Relaxed point defects in Nb2O5BeLi2 (R3m)

Each is one defect in a periodic cell, named by the atoms that it adds and removes. Nearby atoms may have rearranged, and its site needn't be the most stable one. Unless it was free, the lattice is the bulk crystal's, which may come from another functional.

Li in place of one Nb atom (Be12Li25Nb23O60, charge -2), loosely relaxed in r2SCAN:
120
Lattice="8.6152 4.974 0 0 9.9479 0 0 3.316 12.6947" pbc="T T T"
O 1.434 2.485 1.305
O 0.001 4.974 1.308
O 2.872 4.972 1.306
O 5.745 4.973 1.302
O 1.436 7.463 1.302
O 4.309 7.457 1.304
O 7.183 7.459 1.306
O 0.001 9.949 1.299
O 2.872 9.946 1.301
O 5.745 9.947 1.306
O 4.307 12.432 1.305
O 7.181 12.437 1.302
Be 1.436 2.486 2.937
Be 0 4.975 2.938
Be 2.86 4.967 2.935
Be 5.741 4.976 2.927
Be 1.433 7.463 2.927
Be 4.309 7.457 2.929
Be 7.179 7.46 2.937
Be 2.874 9.95 2.927
Be 5.755 9.941 2.935
Be 0.001 9.961 2.931
Be 4.307 12.431 2.929
Be 7.183 12.437 2.927
O 2.874 3.312 3.445
O 1.433 5.81 3.446
O 4.304 5.8 3.448
O 7.174 5.802 3.444
O 0 8.296 3.446
O 2.871 8.29 3.446
O 5.739 8.286 3.445
O 1.441 10.776 3.443
O 4.31 10.774 3.449
O 7.18 10.784 3.445
O 5.743 13.265 3.446
O -0.001 3.316 3.461
Li 4.294 4.141 4.864
Li 2.863 6.621 4.863
Li 5.767 6.648 4.884
Li 1.431 9.133 4.863
Li 4.321 9.114 4.862
Li 2.849 11.62 4.883
Li 5.756 11.596 4.862
Li 8.613 11.576 4.884
Li 7.186 14.105 4.862
Li 1.367 4.108 4.976
Li 8.612 6.709 4.975
Li 7.248 9.079 4.978
O 1.469 2.468 6.102
O 2.871 4.974 6.066
O 5.742 4.968 6.078
O 7.143 7.444 6.1
O 1.44 7.467 6.077
O 4.299 7.457 6.065
O -0.001 9.948 6.066
O 2.872 9.942 6.074
O 5.745 9.946 6.069
O 8.612 9.988 6.099
O 4.314 12.436 6.071
O 7.178 12.445 6.066
Nb 1.412 5.785 7.44
Nb 4.302 5.801 7.44
Nb 2.875 8.291 7.439
Nb 5.766 8.28 7.439
Li 8.609 8.295 7.439
Nb 1.427 10.812 7.44
Nb 4.312 10.775 7.44
Nb 7.199 10.764 7.439
Nb 2.839 13.254 7.44
Nb 5.744 13.261 7.439
Nb 8.613 13.269 7.44
Nb 7.185 15.782 7.44
O 2.872 4.975 8.807
O 7.142 7.443 8.773
O 1.441 7.467 8.796
O 4.299 7.458 8.807
O -0.001 9.947 8.808
O 2.872 9.941 8.799
O 5.744 9.947 8.805
O 8.612 9.989 8.773
O 1.47 12.416 8.77
O 4.314 12.436 8.801
O 7.177 12.444 8.807
O 5.743 14.915 8.795
Li 1.365 4.109 9.921
Li 7.25 9.079 9.919
Li 8.612 16.659 9.921
Li 2.865 6.619 10.034
Li 5.769 6.65 10.014
Li 1.431 9.133 10.033
Li 4.324 9.114 10.035
Li 2.847 11.62 10.013
Li 5.755 11.594 10.035
Li 8.613 11.575 10.014
Li 4.292 14.089 10.033
Li 7.187 14.104 10.034
O 0.001 3.316 11.318
O 1.437 5.805 11.329
O 4.309 5.801 11.327
O 0.001 8.288 11.329
O 2.872 8.289 11.331
O 5.74 8.289 11.329
O 1.439 10.774 11.328
O 4.308 10.776 11.328
O 7.18 10.78 11.329
O 2.876 13.262 11.329
O 5.745 13.263 11.331
O 7.178 15.748 11.328
Nb -0.001 4.976 12.67
Nb 2.871 4.974 12.673
Nb 1.435 7.46 12.679
Nb 4.307 7.457 12.677
Nb 7.179 7.46 12.669
Nb 2.872 9.948 12.677
Nb 5.747 9.948 12.674
Nb 0.001 9.95 12.673
Nb 1.436 12.434 12.669
Nb 4.308 12.432 12.678
Nb 7.18 12.433 12.679
Nb 5.743 14.922 12.677

Li in place of one Nb atom (Be12Li25Nb23O60, charge -4), loosely relaxed in r2SCAN:
120
Lattice="8.6152 4.974 0 0 9.9479 0 0 3.316 12.6947" pbc="T T T"
O 1.435 2.484 1.306
O 0 4.976 1.308
O 2.871 4.972 1.309
O 5.744 4.971 1.302
O 1.436 7.464 1.303
O 4.309 7.457 1.306
O 7.182 7.459 1.306
O 0.001 9.949 1.3
O 2.873 9.945 1.302
O 5.746 9.947 1.309
O 4.308 12.431 1.306
O 7.18 12.438 1.303
Be 1.436 2.486 2.945
Be 0 4.976 2.946
Be 2.86 4.967 2.944
Be 5.741 4.975 2.934
Be 1.433 7.464 2.935
Be 4.308 7.457 2.936
Be 7.18 7.46 2.946
Be 2.874 9.949 2.934
Be 5.755 9.941 2.944
Be 0 9.962 2.939
Be 4.307 12.431 2.937
Be 7.182 12.438 2.934
O -0.001 3.317 3.435
O 2.878 3.311 3.429
O 1.434 5.814 3.429
O 4.301 5.8 3.434
O 7.171 5.799 3.427
O -0.001 8.299 3.432
O 2.871 8.29 3.431
O 5.736 8.285 3.43
O 1.443 10.773 3.427
O 4.312 10.773 3.433
O 7.179 10.788 3.43
O 5.743 13.265 3.431
Li 4.293 4.141 4.901
Li 2.858 6.622 4.902
Li 5.772 6.653 4.924
Li 1.432 9.135 4.901
Li 4.322 9.116 4.902
Li 2.843 11.624 4.925
Li 5.756 11.595 4.902
Li 8.613 11.569 4.923
Li 7.182 14.109 4.901
Li 0.001 1.762 5.037
Li 1.346 4.09 5.037
Li 7.27 9.065 5.035
O 1.462 2.471 6.047
O 0 5.001 6.047
O 5.735 4.969 6.044
O 7.155 7.447 6.048
O 1.436 7.471 6.044
O 4.297 7.46 6.044
O 2.879 9.942 6.041
O 4.317 12.433 6.041
O 7.175 12.444 6.045
O 2.888 4.984 6.05
O -0.001 9.929 6.051
O 5.727 9.958 6.051
Nb 1.419 5.763 7.439
Nb 4.318 5.812 7.438
Nb 2.871 8.291 7.437
Nb 5.787 8.295 7.438
Nb 7.196 10.735 7.438
Nb 1.411 10.809 7.439
Nb 4.295 10.786 7.438
Nb 8.614 13.25 7.438
Nb 2.83 13.269 7.438
Nb 5.742 13.264 7.437
Nb 7.205 15.784 7.439
Li 0.004 3.312 7.455
O 0 5.001 8.821
O 2.889 4.984 8.819
O 7.156 7.447 8.821
O 1.437 7.47 8.824
O 4.297 7.46 8.824
O 0 9.927 8.82
O 2.88 9.941 8.827
O 5.726 9.958 8.819
O 1.462 12.42 8.821
O 4.318 12.433 8.827
O 7.175 12.443 8.824
O 5.735 14.916 8.824
Li 1.349 4.093 9.864
Li 7.267 9.068 9.867
Li 0.002 11.706 9.864
Li 2.858 6.622 9.993
Li 5.776 6.654 9.971
Li 1.432 9.136 9.992
Li 4.324 9.116 9.991
Li 2.84 11.625 9.97
Li 5.755 11.594 9.992
Li 8.613 11.567 9.972
Li 4.29 14.088 9.992
Li 7.182 14.11 9.992
O 0.001 3.316 11.336
O 1.438 5.808 11.34
O 4.307 5.8 11.338
O 0.001 8.29 11.34
O 2.872 8.288 11.34
O 5.737 8.287 11.34
O 1.441 10.771 11.339
O 4.31 10.774 11.339
O 7.179 10.782 11.34
O 2.879 13.261 11.34
O 5.746 13.263 11.34
O 7.176 15.745 11.339
Nb 2.87 4.975 12.675
Nb 1.435 7.461 12.68
Nb 4.303 7.458 12.678
Nb 7.18 7.461 12.671
Nb 2.871 9.948 12.678
Nb 5.745 9.949 12.675
Nb 8.614 9.95 12.672
Nb 0 9.954 12.674
Nb 1.433 12.434 12.67
Nb 4.31 12.433 12.678
Nb 7.178 12.435 12.68
Nb 5.741 14.922 12.678

Li in place of one Nb atom (Be12Li25Nb23O60, charge +1, atomic moments summing to 0.9 μB), loosely relaxed in r2SCAN:
120
Lattice="8.6152 4.974 0 0 9.9479 0 0 3.316 12.6947" pbc="T T T"
O 1.434 2.487 1.306
O 0 4.975 1.306
O 2.871 4.973 1.306
O 5.743 4.973 1.304
O 1.436 7.463 1.304
O 4.308 7.458 1.305
O 7.182 7.461 1.306
O 0.001 9.95 1.303
O 2.873 9.947 1.304
O 5.745 9.947 1.306
O 4.307 12.432 1.305
O 7.18 12.436 1.303
Be 1.436 2.487 2.922
Be 0 4.976 2.921
Be 2.859 4.966 2.921
Be 5.74 4.976 2.916
Be 1.433 7.464 2.915
Be 4.307 7.457 2.917
Be 7.179 7.462 2.923
Be 5.756 9.94 2.921
Be 0 9.965 2.92
Be 2.874 9.95 2.916
Be 4.307 12.432 2.917
Be 7.182 12.438 2.915
O -0.001 3.318 3.475
O 2.873 3.313 3.465
O 1.432 5.808 3.465
O 4.301 5.801 3.47
O 7.174 5.806 3.463
O 2.87 8.29 3.466
O 5.74 8.287 3.464
O 1.439 10.78 3.463
O 4.313 10.774 3.47
O 7.181 10.783 3.464
O 5.743 13.265 3.467
O 8.614 13.27 3.467
Li 4.292 4.142 4.796
Li 0.002 6.615 4.802
Li 2.857 6.618 4.793
Li 5.762 6.641 4.808
Li 1.433 9.137 4.792
Li 4.32 9.116 4.794
Li 2.856 11.614 4.809
Li 5.754 11.594 4.791
Li 7.181 14.113 4.792
Li 0 1.725 4.884
Li 1.378 4.117 4.876
Li 7.237 9.09 4.879
O 1.483 2.492 6.136
O 2.802 4.943 6.124
O 0 5.028 6.14
O 5.728 4.974 6.103
O 4.292 7.444 6.112
O 1.434 7.476 6.109
O 7.13 7.461 6.133
O 2.886 9.948 6.101
O 5.814 9.911 6.122
O 4.324 12.413 6.107
O 7.179 12.446 6.11
O 8.612 14.956 6.097
Li 0.008 3.276 7.433
Nb 4.265 5.77 7.438
Nb 1.389 5.851 7.441
Nb 5.735 8.207 7.441
Nb 2.875 8.305 7.438
Nb 4.352 10.739 7.439
Nb 1.451 10.798 7.44
Nb 7.225 10.82 7.441
Nb 2.888 13.179 7.441
Nb 5.744 13.276 7.438
Nb 8.613 13.306 7.438
Nb 7.161 15.775 7.44
O 0 5.029 8.738
O 7.129 7.461 8.744
O 1.483 12.441 8.74
O 2.802 4.943 8.754
O 4.291 7.444 8.764
O 1.434 7.477 8.767
O 2.886 9.948 8.775
O 5.814 9.91 8.756
O 4.324 12.413 8.768
O 7.178 12.447 8.766
O 5.728 14.922 8.772
O 8.612 14.956 8.78
Li 1.383 4.118 10.025
Li 7.234 9.091 10.021
Li 0.001 11.669 10.016
Li 0.002 6.613 10.094
Li 2.859 6.618 10.101
Li 5.765 6.641 10.088
Li 1.433 9.136 10.101
Li 4.32 9.115 10.1
Li 2.857 11.613 10.088
Li 5.754 11.593 10.103
Li 4.293 14.089 10.098
Li 7.181 14.111 10.101
O 0.001 3.317 11.314
O 1.435 5.804 11.318
O 4.305 5.801 11.313
O 0 8.292 11.315
O 2.871 8.289 11.316
O 5.741 8.289 11.32
O 1.437 10.779 11.318
O 4.31 10.775 11.314
O 7.181 10.778 11.318
O 2.873 13.263 11.318
O 5.744 13.262 11.315
O 7.178 15.752 11.319
Nb 2.871 4.975 12.676
Nb 1.435 7.461 12.678
Nb 4.305 7.458 12.677
Nb 7.181 7.461 12.675
Nb 2.871 9.948 12.677
Nb 5.747 9.949 12.676
Nb 8.614 9.949 12.675
Nb 0.001 9.952 12.675
Nb 1.435 12.433 12.674
Nb 4.31 12.432 12.677
Nb 7.18 12.434 12.678
Nb 5.742 14.922 12.677

Li in place of one Nb atom (Be12Li25Nb23O60, charge -1, atomic moments summing to 0.9 μB), loosely relaxed in r2SCAN:
120
Lattice="8.6152 4.974 0 0 9.9479 0 0 3.316 12.6947" pbc="T T T"
O 1.434 2.486 1.304
O 0 4.974 1.307
O 2.871 4.972 1.306
O 5.743 4.972 1.304
O 1.435 7.463 1.304
O 4.309 7.458 1.304
O 7.181 7.46 1.305
O 0.001 9.948 1.301
O 2.872 9.946 1.303
O 5.745 9.946 1.305
O 4.307 12.432 1.304
O 7.181 12.437 1.303
Be 1.436 2.486 2.931
Be -0.001 4.976 2.932
Be 2.86 4.967 2.93
Be 5.741 4.976 2.924
Be 1.433 7.463 2.924
Be 4.308 7.457 2.924
Be 7.178 7.46 2.931
Be 2.874 9.949 2.924
Be 5.755 9.941 2.93
Be 0 9.962 2.927
Be 4.307 12.431 2.924
Be 7.182 12.437 2.924
O 2.874 3.312 3.451
O 1.433 5.809 3.452
O 4.302 5.801 3.457
O 7.173 5.802 3.45
O 2.871 8.29 3.455
O 5.739 8.287 3.451
O 8.614 8.291 3.463
O 1.44 10.776 3.45
O 4.311 10.774 3.456
O 7.18 10.784 3.452
O 5.742 13.265 3.455
O 8.614 13.271 3.456
Li 4.29 4.14 4.84
Li 2.861 6.618 4.841
Li 1.43 9.134 4.839
Li 4.323 9.115 4.839
Li 5.755 11.594 4.84
Li 7.185 14.108 4.839
Li 1.368 4.107 4.938
Li 5.766 6.647 4.855
Li 8.611 6.709 4.94
Li 7.247 9.077 4.942
Li 2.852 11.62 4.855
Li 8.613 11.579 4.856
O 1.468 2.469 6.106
O 0 5.011 6.107
O 2.855 4.964 6.079
O 5.735 4.973 6.087
O 7.139 7.438 6.092
O 1.434 7.468 6.086
O 4.302 7.457 6.084
O 2.88 9.946 6.082
O 5.761 9.937 6.084
O 4.313 12.431 6.082
O 7.181 12.444 6.083
O 8.613 14.944 6.085
Nb 1.412 5.798 7.44
Nb 4.289 5.794 7.438
Nb 2.873 8.29 7.438
Nb 5.763 8.263 7.439
Nb 1.456 10.808 7.44
Nb 4.321 10.77 7.438
Nb 7.21 10.774 7.439
Nb 2.854 13.24 7.44
Nb 5.745 13.264 7.438
Nb 8.614 13.282 7.438
Nb 7.165 15.781 7.439
Li 0.016 3.328 7.451
O 0 5.011 8.768
O 2.856 4.965 8.794
O 7.139 7.438 8.782
O 1.434 7.468 8.786
O 4.302 7.457 8.788
O 2.88 9.946 8.79
O 5.76 9.937 8.789
O 1.467 12.417 8.769
O 4.313 12.431 8.79
O 7.181 12.444 8.789
O 5.735 14.921 8.785
O 8.613 14.944 8.788
Li 1.373 4.111 9.967
Li 5.769 6.648 10.042
Li 7.242 9.081 9.962
Li 2.85 11.62 10.042
Li 8.614 11.577 10.041
Li 8.611 16.652 9.963
Li 2.862 6.617 10.055
Li 1.431 9.132 10.056
Li 4.323 9.115 10.057
Li 5.753 11.594 10.056
Li 4.29 14.088 10.055
Li 7.185 14.107 10.056
O 0 3.316 11.321
O 1.436 5.805 11.326
O 4.307 5.802 11.321
O 0 8.291 11.321
O 2.872 8.288 11.323
O 5.741 8.289 11.325
O 1.438 10.774 11.325
O 4.309 10.775 11.322
O 7.178 10.779 11.325
O 2.875 13.262 11.325
O 5.745 13.263 11.323
O 7.178 15.748 11.325
Nb 2.87 4.972 12.674
Nb 1.433 7.461 12.677
Nb 4.308 7.459 12.676
Nb 7.178 7.461 12.672
Nb 0.001 9.949 12.674
Nb 2.871 9.948 12.676
Nb 5.746 9.946 12.674
Nb 8.614 9.949 12.672
Nb 1.436 12.434 12.672
Nb 4.307 12.433 12.676
Nb 7.182 12.435 12.677
Nb 5.743 14.923 12.676

Li in place of one Nb atom (Be12Li25Nb23O60, charge -3, atomic moments summing to 0.9 μB), loosely relaxed in r2SCAN:
120
Lattice="8.6152 4.974 0 0 9.9479 0 0 3.316 12.6947" pbc="T T T"
O 1.435 2.485 1.305
O 0.001 4.975 1.307
O 2.871 4.972 1.306
O 5.744 4.972 1.301
O 1.436 7.463 1.302
O 4.309 7.458 1.304
O 7.182 7.459 1.305
O 0.001 9.949 1.299
O 2.872 9.946 1.301
O 5.746 9.946 1.306
O 4.307 12.432 1.304
O 7.181 12.437 1.302
Be 1.436 2.486 2.94
Be 0 4.975 2.941
Be 2.86 4.967 2.939
Be 5.742 4.975 2.93
Be 1.433 7.463 2.931
Be 4.308 7.457 2.932
Be 7.18 7.46 2.941
Be 2.873 9.95 2.93
Be 5.755 9.941 2.939
Be 0 9.961 2.934
Be 4.306 12.432 2.932
Be 7.182 12.437 2.931
O -0.001 3.317 3.449
O 2.876 3.312 3.437
O 1.434 5.812 3.438
O 4.303 5.8 3.441
O 7.172 5.8 3.436
O -0.001 8.297 3.44
O 2.871 8.29 3.439
O 5.738 8.286 3.438
O 1.441 10.774 3.435
O 4.311 10.774 3.441
O 7.179 10.786 3.438
O 5.743 13.265 3.439
Li 4.294 4.142 4.884
Li 2.86 6.621 4.883
Li 5.769 6.65 4.905
Li 1.431 9.134 4.884
Li 4.322 9.115 4.884
Li 2.846 11.621 4.905
Li 5.755 11.595 4.884
Li 8.613 11.574 4.904
Li 7.184 14.108 4.883
Li 1.354 4.098 5.008
Li 8.614 6.725 5.008
Li 7.26 9.072 5.007
O 1.466 2.47 6.074
O 2.879 4.98 6.059
O 5.739 4.969 6.062
O 7.148 7.445 6.075
O 1.438 7.468 6.06
O 4.299 7.46 6.055
O 2.875 9.942 6.058
O 5.736 9.953 6.06
O 8.613 9.983 6.075
O 4.315 12.435 6.057
O 7.177 12.444 6.056
O 8.614 14.912 6.059
Nb 1.418 5.774 7.44
Nb 4.31 5.806 7.439
Nb 0 8.285 7.439
Nb 2.872 8.289 7.438
Nb 5.776 8.285 7.439
Nb 1.418 10.811 7.44
Nb 4.304 10.781 7.439
Nb 7.198 10.751 7.439
Nb 2.834 13.261 7.44
Nb 5.742 13.261 7.438
Nb 7.197 15.782 7.44
Li 0.001 3.316 7.463
O 2.88 4.98 8.812
O 7.15 7.446 8.797
O 1.439 7.468 8.81
O 4.299 7.459 8.815
O 2.876 9.942 8.812
O 5.735 9.953 8.811
O 8.613 9.981 8.797
O 1.464 12.419 8.798
O 4.315 12.435 8.814
O 7.176 12.443 8.814
O 5.739 14.916 8.809
O 8.614 14.91 8.813
Li 1.358 4.102 9.897
Li 7.256 9.076 9.897
Li 8.614 16.667 9.897
Li 2.862 6.622 10.012
Li 5.773 6.652 9.99
Li 1.432 9.132 10.01
Li 4.323 9.116 10.011
Li 2.842 11.623 9.99
Li 5.754 11.595 10.011
Li 8.613 11.571 9.992
Li 4.292 14.09 10.011
Li 7.184 14.106 10.011
O 0.001 3.316 11.328
O 1.438 5.807 11.334
O 4.308 5.801 11.331
O 0.001 8.29 11.333
O 2.871 8.288 11.334
O 5.739 8.288 11.334
O 1.44 10.772 11.333
O 4.309 10.775 11.332
O 7.179 10.781 11.334
O 2.877 13.262 11.334
O 5.745 13.263 11.334
O 7.176 15.746 11.333
Nb 0 4.976 12.671
Nb 2.871 4.973 12.673
Nb 1.434 7.459 12.677
Nb 4.307 7.459 12.676
Nb 7.18 7.46 12.67
Nb 2.872 9.948 12.676
Nb 5.746 9.947 12.673
Nb 0.001 9.951 12.673
Nb 1.436 12.433 12.67
Nb 4.308 12.433 12.676
Nb 7.181 12.433 12.677
Nb 5.742 14.922 12.676

Li in place of one O atom (Be12Li25Nb24O59, charge +1), loosely relaxed in r2SCAN:
120
Lattice="8.6152 4.974 0 0 9.9479 0 0 3.316 12.6947" pbc="T T T"
Nb 8.613 11.605 0.025
O 1.434 2.492 1.297
O 2.873 4.971 1.297
O 5.747 4.971 1.297
O 1.444 7.465 1.306
O 4.301 7.456 1.298
O 7.176 7.466 1.297
O 2.863 9.945 1.298
O 5.738 9.945 1.297
O 8.614 9.936 1.306
O 4.31 12.43 1.298
O 7.168 12.439 1.306
O 8.613 14.925 1.295
Be 1.433 2.489 2.919
Be 2.87 4.973 2.918
Be 5.743 4.973 2.919
Be 1.438 7.464 2.925
Be 4.305 7.459 2.92
Be 7.177 7.462 2.919
Be 2.867 9.947 2.92
Be 5.74 9.947 2.918
Be 8.613 9.944 2.925
Be 4.306 12.433 2.919
Be 7.173 12.438 2.925
Be 8.613 14.923 2.917
O 2.869 3.316 3.447
O 1.434 5.803 3.449
O 4.305 5.803 3.447
O 7.176 5.804 3.445
O 5.74 8.29 3.447
O 8.612 8.29 3.45
O 1.433 10.779 3.445
O 4.303 10.777 3.447
O 7.175 10.777 3.449
O 8.612 13.265 3.447
O 2.871 8.291 3.451
O 5.738 13.265 3.45
Li 1.436 4.145 4.814
Li 4.306 4.145 4.811
Li 2.87 6.631 4.814
Li 5.743 6.632 4.813
Li 8.613 6.628 4.813
Li 1.428 9.125 4.815
Li 4.305 9.12 4.812
Li 7.176 9.12 4.814
Li 2.868 11.606 4.813
Li 5.741 11.606 4.815
Li 8.613 11.608 4.815
Li 7.183 14.098 4.815
O 1.43 2.488 6.067
O 2.87 4.974 6.074
O 5.745 4.972 6.068
O 1.434 7.467 6.07
O 4.309 7.46 6.073
O 7.182 7.462 6.067
O 2.867 9.948 6.069
O 5.743 9.95 6.074
O 8.614 9.952 6.072
O 4.303 12.434 6.072
O 7.178 12.441 6.069
O 8.613 14.922 6.062
Nb 1.432 5.805 7.426
Nb 4.306 5.804 7.424
Nb 0.001 8.296 7.42
Nb 2.874 8.29 7.418
Nb 5.743 8.289 7.423
Nb 8.614 8.291 7.416
Nb 1.431 10.776 7.423
Nb 4.306 10.779 7.424
Nb 7.181 10.78 7.424
Nb 2.87 13.261 7.423
Nb 5.742 13.264 7.416
Nb 7.179 15.751 7.418
O 2.871 4.975 8.783
O 1.434 7.468 8.78
O 4.304 7.464 8.779
O 7.18 7.459 8.78
O 2.869 9.948 8.781
O 5.743 9.949 8.783
O 8.614 9.946 8.781
O 1.434 12.435 8.781
O 4.309 12.438 8.78
O 7.18 12.441 8.78
O 5.745 14.923 8.78
Li 1.848 8.886 9.989
Li 0.001 12.084 9.989
Li 6.763 13.854 9.99
Li 1.466 4.229 10.056
Li 2.923 6.567 10.056
Li 5.748 6.628 10.051
Li 4.393 9.106 10.056
Li 7.147 9.2 10.056
Li 5.687 11.538 10.056
Li 2.865 11.604 10.051
Li 8.614 11.614 10.051
Li 4.219 14.081 10.056
Li 8.611 14.922 10.198
O 1.437 5.812 11.319
O 4.31 5.795 11.319
O 2.906 8.268 11.33
O 5.751 8.288 11.32
O 8.613 8.331 11.332
O 1.39 10.751 11.284
O 4.3 10.769 11.319
O 7.174 10.786 11.319
O 5.705 13.243 11.331
O 2.86 13.263 11.32
O 8.613 13.314 11.285
O 7.221 15.724 11.285
Nb 2.869 4.974 12.679
Nb 1.436 7.463 12.673
Nb 4.316 7.455 12.679
Nb 7.181 7.46 12.673
Nb 2.869 9.944 12.672
Nb 5.742 9.948 12.678
Nb 8.612 9.96 12.679
Nb 1.43 12.434 12.673
Nb 4.295 12.429 12.68
Nb 7.174 12.437 12.673
Nb 5.742 14.919 12.674

Li in place of one O atom (Be12Li25Nb24O59, charge +3), loosely relaxed in r2SCAN:
120
Lattice="8.6152 4.974 0 0 9.9479 0 0 3.316 12.6947" pbc="T T T"
O 2.867 4.969 1.306
O 5.742 4.976 1.316
O 1.434 7.462 1.318
O 4.309 7.455 1.317
O 2.879 9.948 1.315
O 5.753 9.943 1.306
O 0.002 9.956 1.306
O 4.311 12.429 1.316
O 7.186 12.436 1.317
O 1.423 2.495 1.385
O 0.002 4.954 1.385
O 7.199 7.47 1.385
Li 0.006 3.312 2.211
Be 2.017 2.153 2.795
Be 0 5.642 2.793
Be 6.602 7.129 2.794
Be 5.671 4.896 2.93
Be 2.892 4.984 2.901
Be 4.203 7.435 2.931
Be 1.467 7.564 2.931
Be 0.004 9.927 2.901
Be 2.949 9.87 2.929
Be 5.727 9.958 2.9
Be 4.415 12.408 2.93
Be 7.15 12.538 2.931
O 4.28 5.787 3.449
O 0.001 8.323 3.45
O 4.336 10.761 3.448
O 2.912 3.276 3.456
O 7.124 5.79 3.458
O 1.421 5.859 3.457
O 2.873 8.291 3.466
O 5.704 8.251 3.456
O 1.492 10.763 3.455
O 7.194 10.834 3.456
O 5.744 13.264 3.466
Li 4.318 4.135 4.91
Li 2.868 6.648 4.91
Li 1.45 9.116 4.91
Li 4.295 9.109 4.91
Li 5.747 11.622 4.91
Li 7.164 14.089 4.91
Li 1.562 4.227 4.973
Li 8.606 6.482 4.973
Li 5.705 6.61 4.963
Li 0 6.677 4.962
Li 7.047 9.194 4.974
Li 2.906 11.587 4.965
O 1.425 2.494 6.058
O -0.001 4.964 6.059
O 2.886 4.983 6.094
O 5.741 4.971 6.1
O 1.438 7.466 6.1
O 4.302 7.462 6.099
O 7.188 7.468 6.059
O -0.001 9.932 6.094
O 2.873 9.945 6.1
O 5.728 9.957 6.094
O 4.312 12.436 6.1
O 7.176 12.44 6.099
Nb 0.001 3.316 7.442
Nb 1.435 5.803 7.455
Nb 4.309 5.805 7.464
Nb 2.872 8.29 7.464
Nb 5.742 8.288 7.455
Nb 1.436 10.78 7.455
Nb 4.306 10.779 7.464
Nb 7.18 10.779 7.455
Nb 2.87 13.262 7.455
Nb 5.744 13.263 7.464
Nb 8.614 13.263 7.464
Nb 7.178 15.753 7.456
O 2.868 4.973 8.804
O 1.434 7.46 8.806
O 4.309 7.462 8.807
O 7.181 7.465 8.796
O 5.745 9.947 8.803
O 8.614 9.945 8.795
O -0.001 9.954 8.803
O 2.869 9.951 8.806
O 1.431 12.438 8.797
O 4.304 12.436 8.807
O 7.179 12.434 8.806
O 5.744 14.925 8.807
Li 1.435 4.143 10.046
Li 7.18 9.117 10.046
Li 0 11.61 10.049
Li 0.001 6.63 10.05
Li 2.872 6.63 10.052
Li 5.745 6.632 10.054
Li 1.436 9.123 10.052
Li 4.309 9.118 10.055
Li 2.87 11.607 10.054
Li 5.745 11.603 10.052
Li 4.307 14.091 10.054
Li 7.18 14.097 10.052
O 0.002 3.314 11.335
O 1.438 5.802 11.334
O 4.31 5.802 11.341
O 0.002 8.288 11.336
O 2.875 8.291 11.336
O 5.746 8.291 11.342
O 1.437 10.775 11.34
O 4.31 10.775 11.34
O 7.183 10.776 11.335
O 2.874 13.263 11.342
O 5.745 13.264 11.336
O 7.182 15.75 11.34
Nb 0.003 4.963 12.667
Nb 2.879 4.973 12.672
Nb 1.449 7.464 12.668
Nb 4.31 7.459 12.681
Nb 7.18 7.457 12.682
Nb 5.74 9.948 12.673
Nb 0.001 9.956 12.673
Nb 2.874 9.951 12.681
Nb 1.438 12.431 12.681
Nb 4.309 12.431 12.681
Nb 7.17 12.439 12.668
Nb 5.746 14.925 12.681
